Relaxed structures: amorphous Sb56In13Te31

A learned potential made each cell by melting and quenching, and DFT then relaxed it at 0 K.

A cell of the glass, with its volume free (In13Sb55Te31), relaxed in r2SCAN+rVV10:
99
Lattice="14.8915 0 0 0 14.8915 0 0 0 14.8915" pbc="T T T"
Sb 0.321 7.227 0.138
Sb 1.938 4.405 0.27
Te 7.534 6.471 0.416
Sb 10.994 11.517 0.628
Te 10.513 2.901 0.724
Te 9.821 14.204 0.863
Sb 4.073 7.822 1.029
Sb 7.343 12.934 1.112
Sb 1.751 13.985 1.538
Te 8.94 9.884 1.627
Sb 13.952 0.22 1.72
In 6.212 0.584 1.701
Sb 13.653 5.486 1.834
Sb 11.209 6.89 1.865
Sb 8.338 3.801 2.235
Sb 4.098 4.116 2.204
Te 0.375 10.898 2.211
Sb 3.546 1.271 2.431
Sb 1.627 8.377 2.466
Te 4.595 11.919 3.033
Sb 5.649 9.008 3.17
Te 14.672 2.484 3.326
Sb 12.163 11.705 3.286
Te 7.884 1.555 3.889
In 11.967 8.901 3.897
Sb 10.274 5.095 3.969
Sb 1.863 12.542 4.115
Te 6.556 6.273 4.19
Te 14.181 6.982 4.322
Te 2.465 4.813 4.357
In 11.894 2.705 4.522
Te 9.95 12.83 4.637
Sb 3.34 0.283 5.087
Te 3.622 9.007 5.143
Sb 6.012 12.642 5.502
In 11.502 0.129 5.735
In 6.544 3.629 5.714
Te 14.308 13.907 5.679
Sb 0.772 1.488 5.844
Sb 4.378 6.367 5.939
Sb 7.766 10.183 5.937
Te 13.941 10.314 6.027
Te 10.319 8.036 6.066
In 12.526 6.364 6.681
Sb 4.534 1.812 7.203
Te 13.022 3.589 7.153
Te 9.162 4.006 7.175
Sb 7.1 0.36 7.266
Sb 0.984 8.714 7.412
Te 6.266 8.545 7.745
Sb 4.238 12.1 7.734
Sb 9.397 11.666 7.851
Sb 0.973 4.955 8.019
Sb 11.99 10.3 8.087
In 7.741 6.196 8.571
Sb 10.794 14.616 8.597
Sb 3.124 14.598 8.77
Sb 13.135 12.949 8.87
Sb 14.117 7.057 8.959
Te 3.196 6.591 9.168
Sb 6.581 13.108 9.204
Sb 8.09 2.304 9.255
Te 1.362 10.73 9.343
Sb 0.048 1.027 9.454
Te 5.933 4.144 9.529
Te 10.018 7.506 9.738
Sb 12.186 1.88 9.993
Sb 8.466 9.868 10.018
Sb 0.484 3.674 10.536
Sb 5.295 0.427 10.602
In 12.162 4.965 10.673
Sb 3.084 2.914 11.401
Te 6.563 7.437 11.44
Sb 14.591 9.682 11.38
Sb 12.657 11.853 11.507
Sb 4.41 9.233 11.577
Sb 2.228 7.308 11.73
Te 8.728 14.084 11.674
Te 2.805 12.559 11.798
Te 9.273 4.143 11.925
In 0.603 14.594 11.966
Sb 10.123 10.55 12.342
Sb 11.49 7.991 12.447
Te 12.028 0.619 12.584
In 6.659 4.949 12.99
Sb 3.696 5.191 13.045
Sb 6.823 12.573 13.152
Sb 4.557 14.358 13.249
In 9.21 1.517 13.411
Te 13.324 4.703 13.58
Sb 1.168 10.916 13.581
Sb 2.022 1.725 13.815
Sb 14.002 12.966 13.795
Sb 7.704 8.986 13.984
Te 6.394 2.114 14.077
In 13.974 1.986 14.193
In 10.411 5.732 14.162
Sb 4.951 10.03 14.324
Te 13.13 9.172 14.672

A cell of the glass, with its volume free (In13Sb57Te31), relaxed in r2SCAN+rVV10:
101
Lattice="15.0181 0 0 0 15.0181 0 0 0 15.0181" pbc="T T T"
Te 2.352 9.451 0.128
Sb 13.051 4.982 0.237
Sb 11.329 8.934 0.186
Sb 0.307 11.37 0.3
Sb 10.98 1.27 0.377
Sb 6.246 10.179 0.593
Sb 8.856 11.502 0.774
Sb 7.773 14.176 0.836
Sb 7.151 7.503 1.071
Sb 10.167 3.81 1.444
Sb 5.873 2.142 1.551
Sb 4.441 4.765 1.807
Sb 13.654 8.452 1.768
Te 2.363 14.269 1.79
Te 14.018 2.203 2.342
In 1.755 3.149 2.285
Sb 14.57 14.405 2.298
Sb 13.095 11.015 3.001
Te 1.007 5.799 3.095
Te 9.994 7.211 3.078
Sb 7.92 3.297 3.194
Sb 12.639 6.141 3.187
Sb 3.362 8.491 3.22
Sb 4.855 11.024 3.163
Sb 5.809 6.742 3.54
In 9.106 12.061 3.711
Sb 6.821 13.891 3.785
Sb 3.598 1.561 3.883
Te 11.063 14.638 3.938
Te 7.071 9.707 4.304
Te 0.63 10.9 4.268
Sb 8.644 0.915 4.683
Te 11.149 10.523 5.055
In 13.606 1.844 5.203
Sb 14.663 14.176 5.231
Te 4.617 3.736 5.441
Sb 8.942 6.212 5.52
In 2.265 5.216 5.559
Sb 3.565 12.785 5.578
Te 11.251 3.569 5.673
Te 13.284 7.546 5.837
Sb 2.161 0.303 5.996
Te 3.271 8.012 6.097
In 0.618 9.094 6.509
Sb 6.016 13.569 6.848
Te 0.486 3.399 6.868
Sb 7.776 10.965 6.93
In 11.512 14.332 6.881
In 13.247 5.08 7.199
Sb 9.373 8.36 7.323
Sb 1.988 11.594 7.657
Sb 8.915 0.306 7.757
Te 7.576 4.032 7.761
Sb 12.423 11.704 7.78
In 5.524 9.51 7.924
Sb 10.213 2.813 8.308
Sb 4.686 0.677 8.369
Te 13.003 1.254 8.607
In 12.136 8.454 8.615
Sb 0.694 13.952 8.663
Sb 9.881 11.701 9.112
Sb 3.463 3.705 9.162
Te 1.642 5.992 9.207
Te 14.899 9.078 9.257
Te 5.623 7.185 9.393
Sb 8.395 6.65 9.518
Te 12.006 5.7 9.626
Te 4 11.307 9.57
Sb 13.965 12.414 10.392
Sb 2.919 14.511 10.418
Te 6.595 0.554 10.524
In 7.37 3.365 10.524
Sb 9.844 14.209 10.481
Te 1.735 2.106 10.765
Sb 12.6 14.887 11.076
In 14.518 4.602 11.225
Sb 10.936 10.117 11.244
Te 4.919 4.42 11.48
In 2.491 7.071 11.729
Te 8.796 8.454 11.936
Sb 9.922 3.479 12.001
Te 6.422 12.213 12.085
Sb 2.924 9.901 12.324
Te 14.589 7.605 12.357
Sb 5.789 9.521 12.735
In 1.146 12.773 12.739
Sb 4.788 0.886 12.892
Sb 9.726 12.335 12.989
Sb 8.997 1.002 13.366
Te 2.042 4.675 13.441
Te 0.086 0.711 13.512
Sb 12.727 2.665 13.457
Sb 11.441 6.61 13.485
Sb 13.291 10.391 13.506
Sb 6.791 2.742 13.949
Sb 8.992 5.201 14.165
Te 12.184 12.986 14.265
Sb 5.358 13.457 14.42
Te 4.934 6.468 14.629
Sb 0.463 6.583 14.852
Sb 2.398 1.45 14.966

A cell of the glass, with its volume free (In13Sb57Te31), relaxed in r2SCAN+rVV10:
101
Lattice="14.9346 0 0 0 14.9346 0 0 0 14.9346" pbc="T T T"
Te 2.433 1.255 0.573
In 11.376 3.847 0.653
Sb 6.26 13.9 0.737
Sb 0.471 14.029 0.856
Te 9.622 7.18 0.999
Sb 13.655 7.63 1.041
Te 5.69 6.698 1.089
In 7.336 8.988 1.162
Sb 7.084 3.338 1.386
Sb 11.432 13.828 1.426
Sb 8.463 0.753 1.527
Te 14.185 4.053 1.725
Sb 11.456 9.585 1.675
Sb 13.448 11.796 2.121
Sb 4.495 0.337 2.595
Sb 8.614 11.032 2.617
Te 2.995 4.644 2.677
Sb 3.42 8.62 2.681
Sb 9.494 3.79 2.866
Sb 4.98 11.093 2.852
Sb 1.288 2.452 3.049
Sb 2.793 12.962 3.281
Te 0.983 9.919 3.623
Sb 11.772 1.813 3.821
Sb 9.429 6.534 3.842
In 14.286 7.431 3.975
In 5.463 3.808 4.107
Te 6.691 6.597 4.395
Sb 9.312 13.836 4.383
Te 14.116 0.188 4.495
Sb 12.727 4.541 4.598
Sb 12.56 12.775 4.703
Te 6.478 14.003 4.748
Te 12.126 8.935 5.04
Sb 8.546 9.528 5.022
Sb 1.554 6.072 5.383
In 5.796 10.477 5.584
Sb 7.879 2.754 5.88
Te 0.14 3.671 5.87
Sb 3.814 1.55 6.011
Sb 10.213 1.037 6.134
Sb 3.407 12.554 6.087
Te 3.989 8.484 6.518
Te 9.62 11.808 6.54
Sb 1.597 10.093 6.588
Te 3.903 4.217 6.902
Te 14.002 12.02 7.041
Te 11.288 5.122 7.134
Sb 6.339 0.668 7.193
Te 2.209 14.638 7.642
Sb 6.51 6.215 7.726
In 12.505 7.724 7.661
Te 0.457 7.359 7.804
Sb 7.039 12.013 7.755
Sb 8.898 7.853 8.216
Te 13.492 1.196 8.294
Sb 11.915 13.773 8.578
Sb 8.054 3.863 8.666
Sb 10.952 2.522 9.006
In 12.862 10.307 9.362
Sb 1.731 3.191 9.454
Sb 7.42 9.904 9.626
Sb 4.119 10.887 9.694
Sb 4.539 13.821 9.716
Te 9.457 0.138 9.834
Te 1.246 10.934 9.849
Te 4.8 6.876 9.876
Te 6.071 2.333 10.036
Sb 9.661 5.973 10.294
Te 9.968 11.02 10.422
In 4.083 4.275 10.606
Sb 14.797 5.143 10.59
Sb 12.432 7.482 10.954
In 13.737 0.852 11.241
Sb 13.046 13.05 11.234
Te 11.97 3.137 11.629
Te 1.791 7.052 11.566
In 14.758 9.2 11.833
Te 6.734 13.581 11.801
Te 1.418 1.752 11.877
In 2.997 14.299 12.098
Sb 10.314 8.88 12.298
In 10.592 14.16 12.347
In 4.975 11.335 12.43
Sb 8.59 5.909 13.072
Sb 5.867 6.991 13.134
Sb 1.022 12.64 13.331
Sb 7.591 3.193 13.397
Sb 14.614 4.174 13.359
Te 7.168 9.72 13.358
Sb 5.34 0.508 13.456
Te 4.111 4.294 13.514
Sb 12.441 6.05 13.813
Sb 11.807 10.726 13.952
Sb 9.984 1.736 14.067
Sb 1.867 5.945 14.207
Sb 9.638 12.497 14.5
Te 13.173 0.5 14.699
Sb 0.145 9.808 14.693
Sb 2.937 9.065 14.798
Sb 3.459 11.921 14.752

A cell of the glass, with its volume free (In13Sb55Te31), relaxed in r2SCAN+rVV10:
99
Lattice="14.8531 0 0 0 14.8531 0 0 0 14.8531" pbc="T T T"
Te 5.008 12.313 0.045
In 2.377 13.451 0.025
Sb 1.792 9.201 0.159
Sb 9.836 5.295 0.346
Te 13.321 6.602 0.319
Te 4.038 7.54 0.496
Te 10.478 14.098 0.526
Sb 7.079 6.1 0.551
Sb 13.115 11.156 0.655
Sb 14.733 4.142 0.822
Sb 13.319 14.071 0.902
Sb 6.991 8.926 1.327
Sb 4.473 3.378 1.428
Te 9.871 9.206 1.74
Sb 8.89 2.952 1.758
Sb 4.72 0.567 1.919
In 0.222 7.921 2.342
Sb 11.454 1.538 2.479
Sb 7.466 12.504 2.549
Sb 3.271 10.649 2.563
Te 1.383 12.748 2.598
Te 1.596 5.409 2.937
In 10.604 6.414 2.871
Sb 6.609 4.625 3.007
Sb 7.207 0.415 3.409
Sb 12.38 12.072 3.383
Te 0.369 1.296 3.458
Te 11.987 3.889 3.982
Te 4.63 7.039 3.999
Sb 9.759 10.932 3.953
Sb 6.701 8.988 4.243
Sb 2.965 0.519 4.254
Te 12.773 7.578 4.305
Sb 5.388 11.682 4.362
Te 1.671 9.284 4.488
In 14.771 3.86 4.632
Sb 11.081 14.547 4.81
Te 3.936 3.053 5.035
Te 8.784 6.44 5.085
In 14.379 11.056 5.261
In 10.467 8.691 5.795
In 5.991 1.209 5.904
Sb 13.127 1.029 6.447
Te 0.984 13.236 6.546
Sb 7.468 12.864 6.692
Sb 5.307 6.487 6.754
Te 10.284 1.629 6.959
Te 7.255 3.432 7.123
Sb 11.478 5.095 7.19
Te 2.495 6.255 7.203
Te 3.293 11.197 7.269
Te 14.291 4.458 7.379
Te 13.984 9.224 7.407
Te 11.653 12.126 7.662
Sb 8.003 10.243 7.757
Te 2.554 2.248 7.936
Sb 5.367 9.205 7.932
Sb 5.13 14.11 7.871
In 1.785 8.959 8.085
In 9.592 14.013 8.33
Sb 11.075 7.77 8.506
In 5.116 3.089 8.95
Sb 8.69 6.302 9.024
Sb 0.023 12.649 9.13
Sb 13.366 0.297 9.34
Sb 11.695 3.371 9.616
Te 6.484 0.717 9.912
Sb 13.475 7.069 9.969
In 2.461 5.824 10.052
Sb 11.08 10.605 10.066
In 6.455 7.731 10.156
Sb 0.992 1.591 10.268
In 7.823 11.261 10.477
Sb 2.35 13.741 10.596
Te 9.059 3.137 10.815
Sb 4.9 12.036 10.775
Te 5.129 5.203 10.907
Te 2.383 8.578 10.865
Sb 0.342 4.261 11.208
Sb 9.255 13.729 11.19
Sb 13.336 9.428 11.585
Sb 12.171 5.25 11.776
Sb 9.287 5.854 11.835
Sb 11.853 12.776 11.831
Sb 3.738 1.452 12.416
Te 7.18 9.244 12.528
Sb 5.788 14.16 12.5
Te 1.006 12.342 12.642
Sb 10.037 1.223 12.874
Te 11.025 8.575 12.941
Sb 4.403 10.17 12.979
Sb 0.429 7.375 13.171
Sb 14.202 0.487 13.253
Sb 1.863 4.828 13.64
Sb 5.831 3.189 13.734
Te 12.52 2.748 14.053
Sb 10.603 11.369 14.056
Sb 7.725 1.195 14.635
Sb 1.838 1.38 14.614

A cell of the glass, with its volume free (In13Sb57Te31), relaxed in r2SCAN+rVV10:
101
Lattice="15.0209 0 0 0 15.0209 0 0 0 15.0209" pbc="T T T"
Te 14.459 0.914 0.045
Sb 6.87 10.262 0.008
In 12.055 14.386 0
Sb 9.844 1.174 0.109
Sb 2.664 8.105 0.195
Sb 12.898 7.101 0.371
Sb 4.319 0.672 0.533
Sb 1.609 5.335 0.54
Sb 9.1 8.596 0.675
Sb 11.629 4.591 1.182
Sb 11.586 10.044 1.201
Sb 5.276 7.598 1.333
Sb 8.069 14.201 1.27
Sb 3.446 13.156 1.751
Sb 4.147 5.16 2.358
Sb 11.874 12.735 2.402
Sb 6.487 1.314 2.46
In 14.267 3.207 2.546
Sb 6.27 11.735 2.461
In 0.515 13.977 2.453
In 0.093 6.941 2.562
Te 0.12 9.993 2.565
Te 1.938 1.649 2.921
Sb 8.587 4.944 2.945
Te 8.54 7.744 3.408
Te 5.005 9.316 3.583
Te 11.56 1.92 3.658
In 11.306 8.629 3.7
Sb 9.577 13.744 3.793
Te 8.546 11.146 4.211
Sb 2.298 10.912 4.325
Sb 6.111 4.28 4.358
In 13.505 11.57 4.428
Te 12.862 6.395 4.49
Sb 5.481 14.663 4.539
Sb 2.349 6.724 4.564
In 10.66 4.413 4.905
Sb 2.876 0.583 5.321
Sb 12.216 0.025 5.632
Sb 0.847 4.429 5.573
Te 0.6 12.989 5.558
Sb 5.496 6.599 6.016
Te 11.452 10.324 6.009
Sb 1.418 8.917 6.183
Sb 3.321 3.228 6.471
Te 4.985 11.565 6.649
Te 14.411 1.468 6.661
Sb 7.709 3.015 6.694
Te 8.148 7.465 6.824
Sb 8.544 13.963 7.134
Sb 6.24 0.623 7.182
Sb 13.273 8.439 7.297
Te 11.585 4.414 7.611
Sb 10.591 0.789 7.877
Sb 3.732 9.211 7.88
Sb 7.476 10.833 7.91
Sb 0.143 5.649 8.101
Sb 5.751 4.59 8.169
Sb 10.913 7.275 8.684
Te 2.404 1.934 8.838
Te 2.746 6.345 8.992
Sb 14.552 14.818 8.952
Te 14.085 10.486 9.053
Sb 11.914 13.538 9.065
Sb 9.277 3.569 9.181
Sb 7.871 6.089 9.507
Sb 3.96 13.285 9.711
Te 8.058 13.105 9.815
Te 6.213 9.269 9.939
Te 10.25 9.91 9.883
Sb 2.238 10.514 10.073
Sb 0.787 3.777 10.285
Te 13.68 1.908 10.679
In 5.901 0.084 10.862
Sb 4.673 2.8 10.853
Te 12.619 6.604 10.901
Sb 1.492 7.899 11.144
In 12.756 9.648 11.473
Sb 4.753 11.17 11.485
Te 7.213 4.061 11.756
Te 14.794 12.954 11.78
Sb 11.704 14.409 11.831
Sb 10.92 3.298 11.968
Sb 8.608 8.939 12.004
In 2.451 13.938 12.038
Sb 9.226 0.896 12.34
Te 2.512 1.644 12.665
Sb 3.922 7.673 12.686
Sb 3.409 4.8 13.06
Sb 8.482 11.698 13.079
In 10.921 7.422 13.213
Sb 11.405 11.899 13.291
Te 14.556 5.566 13.485
Te 14.84 9.267 13.518
In 6.886 6.501 13.581
Te 6.018 14.272 13.722
In 12.965 3.122 14.054
Te 9.617 4.839 14.064
Te 2.718 11.983 14.313
Sb 14.819 11.968 14.436
Te 5.416 4.078 14.979
